Relaxed structures from a DFT study of the aqueous cleavage of the Ge-Si bond of GeHF2-SiH3 (a cluster model of SiGe) by HF2⁻; 3 further explicit waters

They can include metastable forms and fragments. Learned potentials proposed many of the starting structures.

The reactants' complex (4 F, 1 Ge, 11 H, 3 O and 1 Si atoms, charge -1, singlet), relaxed in B3LYP-D4 in a continuum of water:
20
pbc="F F F"
F -2.356 1.71 1.998
Ge -1.597 1.305 0.397
F -2.876 2.179 -0.558
Si -1.92 -1.02 0.028
F 4.006 -1.659 1.556
F 2.322 -0.286 0.698
O -0.611 0.963 -2.109
O 0.124 0.104 2.069
O 1.815 -0.264 -1.872
H -0.401 2.248 0.319
H -0.616 -1.651 -0.262
H -2.525 -1.61 1.247
H -2.843 -1.189 -1.121
H 1.764 -1.191 -2.151
H 0.26 0.491 -2.063
H 3.269 -1.057 1.18
H 0.977 -0.03 1.579
H -1.13 0.476 -2.767
H 0.321 0.781 2.734
H 2.02 -0.3 -0.901

The products' complex (4 F, 1 Ge, 11 H, 3 O and 1 Si atoms, charge -1, singlet), relaxed in B3LYP-D4 in a continuum of water:
20
pbc="F F F"
F 2.452 0.483 -2.521
Ge 2.168 0.533 -0.674
F 1.911 0.76 1.189
Si -1.067 -2.314 -0.989
F 3.636 1.542 -0.509
F -2.744 2.928 1.175
O 0.666 1.508 -0.922
O -1.584 0.915 0.486
O -0.184 -0.246 2.525
H 2.274 -0.978 -0.523
H -2.521 -2.143 -0.753
H -0.83 -3.635 -1.625
H -0.574 -1.245 -1.888
H -0.341 -2.259 0.302
H -0.794 1.14 -0.068
H 0.505 1.619 -1.874
H -2.246 2.089 0.892
H -1.195 0.451 1.271
H -0.179 -1.209 2.415
H 0.646 0.06 2.091

An intermediate (4 F, 1 Ge, 11 H, 3 O and 1 Si atoms, charge -1, singlet), relaxed in B3LYP-D4 in a continuum of water:
20
pbc="F F F"
F 0.122 1.175 2.224
Ge -1.314 0.19 1.317
F -0.258 -1.285 1.514
Si -1.003 1.596 -0.594
F -2.575 -0.98 0.439
F 0.915 -1.091 -2.275
O 1.914 -1.216 -0.094
O -1.642 -2.206 -1.821
O 2.56 1.107 1.129
H -2.219 0.333 2.544
H -1.761 1.098 -1.766
H 0.439 1.691 -0.914
H -1.507 2.94 -0.212
H 1.365 -1.114 -1.346
H 1.159 -1.407 0.504
H 2.248 -0.34 0.243
H -0.772 -1.796 -1.986
H -1.977 -1.767 -1.009
H 2.629 1.873 0.539
H 1.676 1.198 1.562

An intermediate (4 F, 1 Ge, 11 H, 3 O and 1 Si atoms, charge -1, singlet), relaxed in B3LYP-D4 in a continuum of water:
20
pbc="F F F"
F -3.029 1.407 1.421
Ge -1.335 1.263 0.654
F -1.262 -0.487 1.127
Si -1.95 1.637 -1.626
F 2.452 0.52 1.759
F 2.631 -1.744 2.023
O 0.719 0.962 -0.133
O 0.498 -2.583 0.592
O 1.04 -1.217 -1.717
H -0.619 2.118 1.698
H -1.464 0.488 -2.428
H -3.422 1.76 -1.733
H -1.294 2.887 -2.078
H 0.275 -1.295 -2.308
H 1.385 0.82 0.596
H 2.555 -0.639 1.904
H -0.163 -1.91 0.844
H 0.845 0.199 -0.761
H 1.29 -2.351 1.13
H 0.849 -1.833 -0.964
